Relaxed structures from a DFT study of interstitial Al at the Si core of the basal 90° Shockley partial in SiC (P63mc)

They can include metastable forms and reference structures, such as a clean host or a free molecule. Learned potentials proposed many of the starting structures, and made any amorphous part.

The host after the guest has left (448 C and 448 Si atoms), relaxed in r2SCAN:
896
Lattice="19.5527 -20.1928 -1.5565 17.7566 20.1928 1.5522 0 0 12.3107" pbc="T T T"
Si 8.973 -2.386 -0.182
C 8.887 -5.51 -0.063
C 17.597 -17.96 -0.007
Si 19.387 -17.337 -0.003
C 19.466 -15.444 -0.007
Si 15.948 -14.793 -0.01
Si 21.253 -14.818 -0.008
C 15.973 -12.904 -0.011
C 21.287 -12.916 -0.01
Si 14.207 -12.277 -0.014
Si 19.515 -12.285 -0.009
Si 24.856 -12.297 -0.017
C 14.201 -10.405 -0.014
C 19.517 -10.394 -0.009
C 24.864 -10.385 -0.012
Si 12.425 -9.796 -0.018
Si 17.737 -9.766 -0.01
Si 23.079 -9.75 -0.009
Si 28.43 -9.735 -0.015
C 12.404 -7.922 -0.021
C 17.708 -7.874 -0.009
C 23.065 -7.841 -0.007
C 28.435 -7.803 -0.011
Si 8.879 -7.361 -0.037
Si 14.161 -7.285 -0.013
Si 19.475 -7.243 -0.007
Si 24.846 -7.192 -0.004
Si 30.229 -7.178 -0.011
C 14.118 -5.408 -0.008
C 19.412 -5.354 -0.004
C 24.809 -5.285 0.002
C 30.255 -5.265 -0.011
Si 10.639 -4.89 -0.019
Si 5.412 -4.816 -0.02
Si 15.859 -4.748 -0.005
Si 21.173 -4.711 -0.002
Si 32.084 -4.673 0
Si 26.599 -4.611 0.029
C 10.649 -3.057 -0.008
C 5.499 -2.929 -0.016
C 15.758 -2.856 0.003
C 21.039 -2.818 0.004
C 32.178 -2.772 -0.002
Si 13.977 -2.252 0.005
Si 3.802 -2.237 0.016
Si 19.231 -2.199 0.003
Si 24.606 -2.126 0.022
Si 30.385 -2.096 -0.004
C 13.776 -0.362 0.03
C 19.024 -0.313 0.005
C 36.032 -0.297 0.014
Si 0.519 0.328 0.024
C 26.539 -2.689 0.078
C 4.07 -0.343 0.077
Si 5.943 0.248 0.126
Si 11.986 0.235 0.073
Si 27.157 0.531 0.351
Si 9.405 0.209 1.204
C 8.074 -3.03 1.366
Si 25.064 0.522 1.424
C 8.97 2.104 1.416
C 20.251 -17.975 1.537
C 22.131 -15.459 1.532
C 16.817 -15.429 1.529
Si 18.594 -14.805 1.53
Si 23.929 -14.841 1.525
C 13.329 -12.884 1.526
C 18.627 -12.909 1.529
C 23.958 -12.928 1.524
Si 16.859 -12.28 1.527
Si 22.181 -12.289 1.528
C 11.547 -10.416 1.522
C 16.856 -10.398 1.527
C 22.188 -10.389 1.529
C 27.54 -10.388 1.526
Si 9.769 -9.818 1.518
Si 15.079 -9.778 1.525
Si 20.403 -9.76 1.53
Si 25.758 -9.741 1.528
C 9.759 -7.952 1.509
C 15.053 -7.895 1.525
C 20.379 -7.861 1.531
C 25.755 -7.821 1.533
Si 11.523 -7.331 1.524
Si 16.812 -7.258 1.53
Si 22.154 -7.225 1.532
Si 27.541 -7.171 1.537
C 6.258 -5.462 1.517
C 11.501 -5.468 1.529
C 16.754 -5.373 1.534
C 22.097 -5.331 1.535
C 27.546 -5.256 1.546
Si 8.029 -4.881 1.458
Si 13.232 -4.788 1.53
Si 18.505 -4.727 1.535
Si 23.869 -4.677 1.537
Si 29.379 -4.64 1.546
C 2.903 -2.872 1.546
C 13.159 -2.896 1.543
C 18.383 -2.834 1.54
C 23.742 -2.787 1.539
Si 6.378 -2.358 1.529
Si 11.39 -2.309 1.527
Si 16.588 -2.215 1.545
Si 21.904 -2.178 1.536
Si 33.125 -2.163 1.546
C 21.661 -0.297 1.534
C 33.368 -0.272 1.534
Si 19.871 0.326 1.543
Si 35.178 0.342 1.544
Si 29.954 0.404 1.535
C 19.717 2.219 1.54
C 24.91 2.378 1.536
Si 5.193 2.805 1.548
Si 10.752 2.768 1.518
Si 16.149 2.827 1.547
Si 21.464 2.859 1.534
Si 31.874 2.898 1.546
C 5.258 4.708 1.538
C 10.689 4.673 1.533
C 16.066 4.719 1.543
C 21.397 4.743 1.537
C 31.931 4.781 1.542
C 26.666 4.851 1.542
Si 7.063 5.322 1.511
Si 12.469 5.33 1.541
Si 17.839 5.357 1.542
Si 23.149 5.392 1.536
Si 28.431 5.453 1.537
C 7.082 7.247 1.529
C 12.443 7.243 1.543
C 17.798 7.253 1.542
C 23.121 7.271 1.536
C 28.428 7.316 1.536
Si 10.656 7.876 1.54
Si 16.013 7.878 1.544
Si 21.344 7.88 1.539
Si 26.651 7.903 1.532
C 10.657 9.799 1.544
C 16.006 9.773 1.547
C 21.329 9.758 1.54
C 26.642 9.765 1.53
Si 14.228 10.417 1.548
Si 19.559 10.394 1.544
Si 24.865 10.371 1.535
C 24.864 12.24 1.534
C 19.574 12.285 1.548
Si 21.349 12.894 1.543
C 21.394 14.777 1.546
C 29.453 -2.747 1.553
Si 27.647 -2.101 1.582
C 11.152 -0.417 1.594
C 1.367 -0.314 1.558
C 16.376 -0.328 1.564
Si 3.169 0.307 1.573
Si 14.559 0.29 1.587
C 3.368 2.2 1.555
C 14.377 2.185 1.552
C 30.098 2.291 1.551
Si 26.654 3.006 1.553
C 14.249 12.324 1.554
Si 16.041 12.937 1.553
C 16.1 14.83 1.559
Si 17.899 15.453 1.557
C 18.023 17.349 1.566
Si 16.278 18.001 1.568
C 28.192 -0.25 1.653
C 6.752 -0.521 1.762
C 8.281 -0.525 2.474
Si 8.809 -2.358 2.908
Si 8.879 -7.348 3.044
C 8.876 -5.486 3.021
Si 10.613 -4.835 3.05
Si 24.641 -2.12 3.039
C 24.351 -0.244 3.007
Si 22.526 0.351 3.05
Si 7.947 2.73 2.975
C 7.96 4.656 3.029
C 17.6 -17.957 3.069
Si 19.387 -17.335 3.073
C 19.465 -15.442 3.07
Si 15.961 -14.779 3.068
Si 21.252 -14.816 3.069
C 15.981 -12.895 3.067
C 21.287 -12.914 3.067
Si 14.211 -12.277 3.066
Si 19.514 -12.284 3.068
Si 24.858 -12.299 3.062
C 14.204 -10.406 3.065
C 19.516 -10.394 3.068
C 24.866 -10.386 3.068
Si 12.428 -9.801 3.062
Si 17.736 -9.767 3.068
Si 23.08 -9.75 3.068
Si 28.43 -9.735 3.07
C 12.41 -7.932 3.059
C 17.708 -7.875 3.069
C 23.066 -7.841 3.071
C 28.435 -7.804 3.081
Si 14.164 -7.286 3.063
Si 19.475 -7.243 3.07
Si 24.847 -7.192 3.071
Si 30.228 -7.176 3.088
C 14.121 -5.409 3.065
C 19.413 -5.354 3.072
C 24.813 -5.285 3.071
C 30.253 -5.26 3.105
Si 5.413 -4.822 3.067
Si 15.858 -4.747 3.072
Si 21.174 -4.71 3.072
Si 32.085 -4.676 3.089
Si 26.603 -4.612 3.068
C 5.504 -2.943 3.076
C 10.573 -2.938 3.058
C 15.753 -2.853 3.081
C 21.042 -2.818 3.069
C 32.183 -2.78 3.098
C 26.547 -2.691 3.05
Si 3.796 -2.247 3.085
Si 13.967 -2.245 3.088
Si 19.235 -2.2 3.075
Si 30.403 -2.089 3.098
C 13.688 -0.362 3.143
C 3.986 -0.347 3.115
C 19.033 -0.314 3.081
C 36.034 -0.297 3.081
C 30.775 -0.223 3.075
Si 5.775 0.245 3.149
Si 0.529 0.326 3.098
Si 17.235 0.314 3.091
Si 32.558 0.372 3.085
C 6.078 2.138 3.071
C 11.66 2.128 3.089
C 17.066 2.208 3.085
C 22.348 2.24 3.076
C 32.726 2.262 3.081
C 27.524 2.409 3.084
Si 2.503 2.837 3.097
Si 13.449 2.792 3.092
Si 18.823 2.843 3.081
Si 24.065 2.922 3.083
Si 34.503 2.874 3.082
Si 29.29 2.993 3.083
C 13.376 4.692 3.083
C 18.742 4.73 3.08
C 24.033 4.791 3.086
C 29.308 4.847 3.073
Si 9.762 5.296 3.068
Si 15.156 5.344 3.083
Si 20.505 5.367 3.079
Si 25.781 5.445 3.079
Si 31.078 5.436 3.079
C 9.761 7.228 3.079
C 15.121 7.248 3.083
C 20.466 7.256 3.079
C 25.769 7.307 3.075
Si 7.981 7.882 3.073
Si 13.333 7.876 3.085
Si 18.685 7.877 3.081
Si 23.994 7.891 3.078
Si 29.312 7.915 3.076
C 13.33 9.784 3.088
C 18.673 9.765 3.083
C 23.981 9.758 3.076
Si 11.551 10.443 3.087
Si 16.899 10.404 3.086
Si 22.211 10.383 3.079
C 16.919 12.302 3.091
C 22.217 12.264 3.081
C 11.563 12.368 3.094
Si 18.702 12.918 3.088
Si 23.99 12.861 3.073
Si 13.364 12.968 3.093
C 18.759 14.808 3.093
C 13.411 14.868 3.099
Si 20.546 15.426 3.089
Si 15.226 15.477 3.098
C 15.339 17.375 3.102
Si 18.929 17.982 3.102
Si 11.814 0.225 3.19
Si 27.776 0.591 3.252
Si 8.343 0.218 4.296
C 8.06 -3.009 4.498
C 8.8 2.09 4.506
C 20.251 -17.972 4.612
C 22.131 -15.456 4.607
C 16.821 -15.427 4.608
Si 18.597 -14.803 4.61
Si 23.928 -14.839 4.6
C 13.328 -12.889 4.605
C 18.628 -12.908 4.608
C 23.958 -12.927 4.601
Si 16.859 -12.281 4.608
Si 22.181 -12.288 4.605
C 11.547 -10.42 4.601
C 16.856 -10.398 4.607
C 22.188 -10.388 4.607
C 27.538 -10.385 4.606
Si 9.771 -9.82 4.595
Si 15.08 -9.777 4.605
Si 20.404 -9.759 4.607
Si 25.758 -9.735 4.607
C 9.761 -7.955 4.583
C 15.052 -7.893 4.604
C 20.379 -7.86 4.609
C 25.753 -7.811 4.612
Si 11.522 -7.328 4.589
Si 16.812 -7.257 4.607
Si 22.154 -7.223 4.609
Si 27.534 -7.144 4.618
C 6.259 -5.469 4.599
C 11.5 -5.462 4.583
C 16.755 -5.373 4.61
C 22.098 -5.33 4.609
C 27.516 -5.203 4.632
Si 8.02 -4.872 4.557
Si 13.238 -4.799 4.605
Si 18.506 -4.727 4.611
Si 23.87 -4.673 4.602
Si 29.327 -4.554 4.631
C 2.904 -2.866 4.625
C 13.173 -2.918 4.615
C 18.388 -2.835 4.615
C 23.739 -2.779 4.572
C 29.332 -2.584 4.646
Si 11.409 -2.363 4.628
Si 6.382 -2.299 4.612
Si 16.593 -2.216 4.619
Si 21.906 -2.178 4.596
Si 33.161 -2.16 4.619
Si 27.342 -2.053 4.638
C 1.381 -0.314 4.647
C 16.391 -0.329 4.627
C 21.689 -0.296 4.597
C 33.414 -0.273 4.607
C 26.829 -0.235 4.574
Si 14.585 0.292 4.643
Si 19.883 0.326 4.612
Si 35.198 0.344 4.618
Si 25.101 0.393 4.584
Si 29.976 0.554 4.612
C 3.383 2.194 4.638
C 14.393 2.187 4.625
C 19.72 2.218 4.62
C 24.961 2.277 4.603
C 30.163 2.405 4.615
Si 10.683 2.696 4.601
Si 5.213 2.791 4.631
Si 16.157 2.83 4.623
Si 21.468 2.856 4.619
Si 31.915 2.94 4.619
Si 26.659 2.993 4.61
C 10.656 4.634 4.613
C 5.265 4.698 4.619
C 16.07 4.721 4.621
C 21.398 4.74 4.619
C 26.664 4.842 4.613
C 31.953 4.812 4.618
Si 7.07 5.309 4.591
Si 12.452 5.31 4.619
Si 17.84 5.359 4.619
Si 23.152 5.388 4.627
Si 28.432 5.447 4.616
C 7.085 7.239 4.608
C 12.435 7.232 4.621
C 17.799 7.254 4.62
C 23.121 7.268 4.622
C 28.429 7.311 4.615
Si 10.654 7.877 4.62
Si 16.013 7.878 4.622
Si 21.344 7.878 4.62
Si 26.651 7.899 4.618
C 10.657 9.799 4.627
C 16.006 9.773 4.625
C 21.33 9.757 4.619
C 26.641 9.761 4.612
Si 14.228 10.419 4.626
Si 19.559 10.393 4.622
Si 24.867 10.373 4.614
C 24.865 12.245 4.611
C 14.248 12.326 4.632
C 19.573 12.283 4.626
Si 16.041 12.938 4.63
Si 21.349 12.893 4.622
C 16.1 14.831 4.634
C 21.393 14.775 4.625
Si 17.899 15.454 4.633
C 18.021 17.351 4.638
Si 16.274 18.001 4.638
C 6.6 -0.4 4.691
Si 3.196 0.302 4.672
C 11.02 -0.531 4.839
C 9.481 -0.552 5.517
Si 27.926 0.58 5.822
Si 8.972 -2.386 5.973
C 17.609 -17.955 6.148
C 19.47 -15.442 6.149
Si 15.949 -14.797 6.145
Si 21.255 -14.816 6.148
C 15.972 -12.906 6.145
C 21.289 -12.914 6.145
Si 14.207 -12.279 6.143
Si 19.516 -12.284 6.146
Si 24.856 -12.294 6.14
C 14.202 -10.406 6.143
C 19.517 -10.393 6.146
C 24.864 -10.381 6.146
Si 12.426 -9.798 6.139
Si 17.737 -9.766 6.145
Si 23.079 -9.747 6.146
Si 28.43 -9.725 6.146
C 12.405 -7.923 6.135
C 17.708 -7.874 6.146
C 23.064 -7.839 6.149
Si 8.88 -7.361 6.119
Si 14.162 -7.286 6.143
Si 19.475 -7.242 6.148
Si 24.843 -7.182 6.149
C 8.887 -5.51 6.093
C 14.118 -5.408 6.147
C 19.414 -5.353 6.149
Si 10.639 -4.889 6.137
Si 5.412 -4.816 6.136
Si 21.175 -4.709 6.147
C 10.649 -3.057 6.148
C 5.498 -2.928 6.139
C 21.051 -2.816 6.142
Si 24.551 -2.136 6.119
Si 30.469 -2.037 6.137
C 24.279 -0.269 6.12
C 30.853 -0.207 6.098
Si 22.506 0.346 6.147
Si 32.605 0.379 6.147
C 11.686 2.129 6.144
C 27.541 2.369 6.112
Si 7.958 2.733 6.094
C 7.963 4.659 6.129
Si 9.762 5.299 6.148
Si 19.394 -17.334 6.152
C 28.434 -7.784 6.156
Si 30.221 -7.138 6.164
C 24.799 -5.275 6.153
C 30.237 -5.183 6.18
Si 15.86 -4.749 6.15
Si 32.089 -4.657 6.162
Si 26.574 -4.568 6.182
C 15.759 -2.857 6.158
C 32.22 -2.771 6.153
C 26.421 -2.649 6.171
Si 13.977 -2.252 6.16
Si 3.801 -2.237 6.17
Si 19.239 -2.2 6.151
C 13.776 -0.362 6.185
C 4.068 -0.343 6.232
C 19.036 -0.314 6.155
C 36.042 -0.296 6.157
Si 11.985 0.235 6.228
Si 0.525 0.328 6.173
Si 17.227 0.313 6.168
C 6.108 2.147 6.187
C 17.062 2.207 6.164
C 22.36 2.234 6.156
C 32.739 2.266 6.156
Si 2.501 2.841 6.171
Si 13.461 2.804 6.155
Si 18.821 2.84 6.159
Si 24.105 2.863 6.159
Si 34.511 2.878 6.163
Si 29.301 2.98 6.153
C 13.38 4.699 6.158
C 18.74 4.728 6.158
C 24.048 4.748 6.162
C 29.309 4.835 6.158
Si 15.158 5.348 6.158
Si 20.502 5.365 6.157
Si 25.796 5.404 6.169
Si 31.078 5.43 6.156
C 9.761 7.231 6.156
C 15.121 7.251 6.16
C 20.464 7.254 6.157
C 25.775 7.279 6.161
Si 7.98 7.884 6.151
Si 13.332 7.878 6.159
Si 18.684 7.877 6.159
Si 24 7.882 6.158
Si 29.311 7.909 6.156
C 13.329 9.787 6.164
C 18.673 9.764 6.161
C 23.986 9.752 6.154
Si 11.55 10.447 6.17
Si 16.899 10.404 6.164
Si 22.214 10.379 6.157
C 16.92 12.303 6.168
C 22.219 12.261 6.159
C 11.564 12.376 6.184
Si 18.703 12.918 6.166
Si 23.991 12.858 6.153
Si 13.367 12.97 6.175
C 18.76 14.809 6.169
C 13.416 14.866 6.181
Si 20.546 15.429 6.167
Si 15.232 15.476 6.176
C 15.361 17.371 6.176
Si 18.93 17.983 6.18
Si 5.942 0.248 6.282
Si 9.405 0.209 7.359
C 8.073 -3.03 7.521
Si 8.029 -4.881 7.614
Si 29.979 0.33 7.637
C 8.97 2.104 7.572
C 20.253 -17.973 7.695
C 22.132 -15.458 7.688
C 16.821 -15.424 7.684
Si 18.597 -14.802 7.685
Si 23.929 -14.84 7.68
C 13.326 -12.895 7.68
C 18.628 -12.908 7.684
C 23.958 -12.927 7.68
Si 16.859 -12.282 7.683
Si 22.181 -12.288 7.684
C 11.547 -10.423 7.677
C 16.856 -10.399 7.682
C 22.188 -10.388 7.685
C 27.539 -10.38 7.681
Si 9.771 -9.82 7.673
Si 15.08 -9.779 7.682
Si 20.403 -9.76 7.685
Si 25.759 -9.729 7.684
C 9.761 -7.953 7.664
C 15.054 -7.896 7.681
C 20.377 -7.862 7.687
C 25.756 -7.8 7.688
Si 11.523 -7.33 7.68
Si 16.812 -7.258 7.685
Si 22.151 -7.225 7.687
Si 27.539 -7.128 7.693
C 6.258 -5.463 7.672
C 11.502 -5.468 7.685
C 16.756 -5.373 7.689
C 22.089 -5.333 7.689
C 27.524 -5.179 7.703
Si 13.232 -4.788 7.686
Si 18.507 -4.727 7.689
Si 23.855 -4.674 7.69
Si 29.319 -4.473 7.724
C 2.902 -2.872 7.701
C 13.159 -2.896 7.698
C 18.39 -2.834 7.692
C 23.72 -2.782 7.687
Si 6.377 -2.358 7.684
Si 11.39 -2.309 7.683
Si 16.592 -2.215 7.699
Si 21.894 -2.182 7.689
Si 33.164 -2.15 7.703
Si 26.899 -1.617 7.707
C 11.152 -0.417 7.75
C 1.365 -0.313 7.714
C 16.377 -0.329 7.715
C 21.672 -0.301 7.686
C 33.437 -0.264 7.688
Si 3.168 0.307 7.728
Si 14.56 0.29 7.74
Si 19.877 0.325 7.694
Si 25.148 0.295 7.678
Si 35.215 0.346 7.699
C 3.368 2.2 7.711
C 14.376 2.185 7.707
C 19.722 2.217 7.696
C 25.001 2.213 7.691
C 30.089 2.258 7.688
Si 5.193 2.805 7.703
Si 10.752 2.768 7.673
Si 16.148 2.827 7.702
Si 21.47 2.854 7.692
Si 26.719 2.869 7.7
Si 31.88 2.88 7.693
C 5.258 4.708 7.694
C 10.688 4.674 7.689
C 16.065 4.719 7.698
C 21.398 4.737 7.694
C 26.688 4.759 7.703
C 31.928 4.771 7.694
Si 7.063 5.323 7.667
Si 12.469 5.331 7.697
Si 17.836 5.357 7.696
Si 23.156 5.372 7.695
Si 28.432 5.43 7.696
C 7.081 7.248 7.686
C 12.442 7.244 7.699
C 17.796 7.253 7.697
C 23.122 7.256 7.694
C 28.426 7.299 7.693
Si 10.654 7.878 7.697
Si 16.012 7.878 7.7
Si 21.346 7.874 7.695
Si 26.653 7.894 7.694
C 10.654 9.802 7.704
C 16.005 9.774 7.703
C 21.332 9.754 7.696
C 26.643 9.758 7.688
Si 14.228 10.42 7.705
Si 19.561 10.392 7.7
Si 24.868 10.369 7.691
C 24.865 12.239 7.689
C 14.251 12.327 7.711
C 19.575 12.284 7.703
Si 16.043 12.938 7.708
Si 21.35 12.893 7.699
C 16.102 14.831 7.713
C 21.394 14.776 7.701
Si 17.901 15.453 7.711
C 18.025 17.349 7.717
Si 16.281 18.002 7.716
C 29.554 -2.429 7.767
C 28.607 -1.042 7.934
C 6.751 -0.521 7.917
C 8.28 -0.525 8.629
Si 8.808 -2.358 9.063
Si 7.947 2.73 9.131
C 17.598 -17.956 9.228
Si 19.386 -17.334 9.23
C 19.465 -15.442 9.226
Si 15.96 -14.78 9.223
Si 21.252 -14.816 9.225
C 15.98 -12.897 9.223
C 21.286 -12.914 9.222
Si 14.209 -12.283 9.221
Si 19.514 -12.285 9.224
Si 24.858 -12.296 9.216
C 14.203 -10.41 9.22
C 19.516 -10.394 9.224
C 24.866 -10.382 9.221
Si 12.428 -9.803 9.215
Si 17.736 -9.767 9.223
Si 23.079 -9.749 9.224
Si 28.43 -9.725 9.221
C 12.411 -7.933 9.213
C 17.707 -7.876 9.224
C 23.063 -7.84 9.226
C 28.435 -7.784 9.228
Si 8.88 -7.348 9.198
Si 14.164 -7.287 9.218
Si 19.474 -7.243 9.226
Si 24.842 -7.184 9.228
Si 30.224 -7.144 9.228
C 8.876 -5.486 9.176
C 14.121 -5.409 9.22
C 19.412 -5.355 9.229
C 24.795 -5.278 9.23
C 30.244 -5.2 9.235
Si 5.413 -4.822 9.222
Si 10.613 -4.834 9.205
Si 15.86 -4.747 9.228
Si 21.173 -4.712 9.23
Si 32.095 -4.658 9.242
Si 26.567 -4.564 9.22
C 5.503 -2.943 9.231
C 10.572 -2.938 9.213
C 15.755 -2.853 9.235
C 21.046 -2.82 9.232
C 26.401 -2.645 9.248
Si 3.795 -2.247 9.241
Si 13.968 -2.245 9.242
Si 19.236 -2.2 9.233
C 19.027 -0.315 9.23
C 24.281 -0.281 9.231
C 36.042 -0.295 9.25
C 30.896 -0.19 9.206
Si 17.232 0.313 9.242
Si 22.497 0.344 9.227
Si 32.628 0.387 9.226
C 6.078 2.138 9.226
C 11.66 2.128 9.244
C 17.063 2.208 9.238
C 22.359 2.231 9.228
C 32.741 2.273 9.236
Si 13.449 2.792 9.247
Si 18.82 2.842 9.233
Si 24.106 2.855 9.226
Si 34.512 2.883 9.236
Si 29.303 2.952 9.231
C 7.959 4.655 9.185
C 13.375 4.693 9.238
C 18.739 4.73 9.233
C 24.048 4.742 9.227
C 29.307 4.813 9.227
Si 9.761 5.296 9.223
Si 15.155 5.345 9.238
Si 20.501 5.366 9.231
Si 25.799 5.39 9.229
Si 31.076 5.421 9.233
C 9.759 7.229 9.234
C 15.119 7.25 9.239
C 20.463 7.254 9.232
C 25.776 7.269 9.229
Si 7.98 7.886 9.228
Si 13.331 7.879 9.24
Si 18.684 7.877 9.235
Si 24.001 7.878 9.229
Si 29.31 7.904 9.231
C 23.987 9.749 9.23
C 13.328 9.789 9.243
C 18.673 9.764 9.238
Si 16.9 10.405 9.241
Si 22.215 10.378 9.234
Si 11.549 10.453 9.242
C 16.921 12.303 9.246
C 22.219 12.26 9.236
C 11.563 12.386 9.249
Si 18.704 12.918 9.243
Si 23.991 12.86 9.228
Si 13.368 12.976 9.249
C 18.76 14.808 9.247
Si 20.546 15.426 9.244
C 32.249 -2.773 9.267
Si 24.543 -2.149 9.262
Si 30.515 -2.034 9.303
C 13.689 -0.362 9.297
C 3.984 -0.347 9.271
Si 5.774 0.245 9.305
Si 11.815 0.225 9.345
Si 0.533 0.327 9.261
C 27.584 2.231 9.25
Si 2.504 2.838 9.253
C 13.416 14.874 9.255
Si 15.233 15.479 9.253
C 15.363 17.374 9.256
Si 18.928 17.983 9.257
Si 27.981 0.408 9.693
Si 8.343 0.218 10.451
Si 9.77 -9.82 10.746
C 9.761 -7.955 10.736
Si 11.522 -7.328 10.743
C 11.5 -5.462 10.738
Si 8.02 -4.872 10.712
C 8.06 -3.009 10.653
Si 30.047 0.539 10.674
C 8.8 2.09 10.661
Si 7.07 5.309 10.746
C 20.248 -17.973 10.769
C 22.13 -15.457 10.762
C 16.816 -15.43 10.764
Si 18.594 -14.805 10.765
Si 23.928 -14.839 10.755
C 13.325 -12.894 10.76
C 18.626 -12.91 10.763
C 23.958 -12.927 10.755
Si 16.859 -12.281 10.763
Si 22.181 -12.289 10.76
C 11.547 -10.42 10.753
C 16.856 -10.398 10.762
C 22.187 -10.389 10.762
C 27.538 -10.385 10.755
Si 15.079 -9.778 10.759
Si 20.403 -9.76 10.763
Si 25.758 -9.735 10.761
C 15.052 -7.894 10.759
C 20.378 -7.862 10.765
C 25.753 -7.81 10.764
Si 16.812 -7.258 10.763
Si 22.152 -7.226 10.766
Si 27.532 -7.141 10.766
C 6.259 -5.469 10.753
C 16.755 -5.373 10.766
C 22.093 -5.334 10.77
C 27.514 -5.197 10.77
Si 13.238 -4.799 10.76
Si 18.506 -4.727 10.768
Si 23.863 -4.68 10.777
Si 29.332 -4.559 10.777
C 2.904 -2.866 10.782
C 13.173 -2.918 10.77
C 18.388 -2.834 10.772
C 23.72 -2.792 10.801
C 29.342 -2.598 10.777
Si 11.409 -2.363 10.783
Si 6.381 -2.299 10.767
Si 16.592 -2.215 10.775
Si 21.89 -2.181 10.78
Si 33.173 -2.159 10.792
Si 27.339 -2.067 10.803
C 6.6 -0.4 10.846
C 1.381 -0.313 10.809
C 16.39 -0.328 10.781
C 21.644 -0.301 10.757
C 33.407 -0.269 10.786
Si 3.196 0.302 10.83
Si 14.585 0.292 10.797
Si 19.86 0.325 10.768
Si 35.196 0.346 10.788
Si 25.079 0.359 10.769
C 3.383 2.194 10.795
C 14.392 2.187 10.78
C 19.714 2.218 10.77
C 24.966 2.25 10.777
C 30.162 2.388 10.78
Si 10.683 2.696 10.757
Si 5.213 2.791 10.787
Si 16.155 2.83 10.777
Si 21.462 2.857 10.764
Si 26.692 2.901 10.781
Si 31.913 2.94 10.777
C 10.656 4.634 10.768
C 5.265 4.698 10.774
C 16.069 4.721 10.775
C 21.395 4.74 10.767
C 26.68 4.777 10.767
C 31.951 4.809 10.774
Si 12.452 5.311 10.774
Si 17.839 5.359 10.773
Si 23.15 5.384 10.758
Si 28.434 5.42 10.772
C 7.084 7.24 10.762
C 12.434 7.234 10.776
C 17.798 7.254 10.775
C 23.12 7.264 10.763
C 28.428 7.293 10.77
Si 10.652 7.878 10.773
Si 16.013 7.879 10.777
Si 21.344 7.877 10.77
Si 26.654 7.892 10.764
C 10.654 9.802 10.777
C 16.006 9.774 10.779
C 21.33 9.756 10.773
C 26.643 9.756 10.762
Si 14.229 10.421 10.781
Si 19.56 10.393 10.777
Si 24.869 10.37 10.767
C 24.866 12.243 10.766
C 14.251 12.328 10.785
C 19.574 12.283 10.781
Si 16.044 12.939 10.785
Si 21.349 12.892 10.777
C 16.103 14.832 10.79
C 21.393 14.775 10.78
Si 17.902 15.454 10.788
C 18.026 17.351 10.796
Si 16.282 18.003 10.799
C 11.021 -0.531 10.994
C 26.854 -0.251 10.966
C 9.481 -0.552 11.672
Si 7.958 2.733 12.249
C 24.213 -0.271 12.281
C 30.703 -0.214 12.27
Si 17.221 0.314 12.326
Si 22.465 0.342 12.293
Si 32.538 0.377 12.301
C 6.109 2.147 12.342
C 11.687 2.13 12.3
C 17.06 2.208 12.319
C 22.342 2.237 12.301
C 32.72 2.262 12.317
Si 2.499 2.84 12.327
Si 13.462 2.804 12.311
Si 18.819 2.842 12.313
Si 24.066 2.916 12.293
Si 29.278 2.941 12.324
Si 34.501 2.873 12.319
C 7.963 4.659 12.284
C 13.38 4.699 12.313
C 18.74 4.729 12.312
C 24.033 4.784 12.295
C 29.3 4.812 12.317
Si 9.762 5.299 12.302
Si 15.159 5.348 12.313
Si 20.503 5.367 12.309
Si 25.79 5.418 12.3
Si 31.07 5.421 12.313
C 9.761 7.231 12.31
C 15.122 7.251 12.315
C 20.465 7.256 12.31
C 25.774 7.288 12.301
Si 7.98 7.884 12.304
Si 13.333 7.877 12.314
Si 18.684 7.877 12.314
Si 23.997 7.884 12.303
Si 29.311 7.909 12.307
C 13.33 9.785 12.317
C 18.673 9.765 12.316
C 23.984 9.754 12.306
Si 11.551 10.445 12.315
Si 16.899 10.404 12.319
Si 22.213 10.38 12.311
C 16.92 12.303 12.324
C 22.218 12.261 12.314
C 11.566 12.371 12.316
Si 18.703 12.919 12.321
Si 23.991 12.857 12.307
Si 13.368 12.969 12.325
C 18.76 14.81 12.326
C 13.419 14.866 12.332
Si 20.546 15.429 12.323
Si 15.234 15.476 12.331
C 15.369 17.372 12.343
Si 18.93 17.983 12.339
C 27.522 2.337 12.354
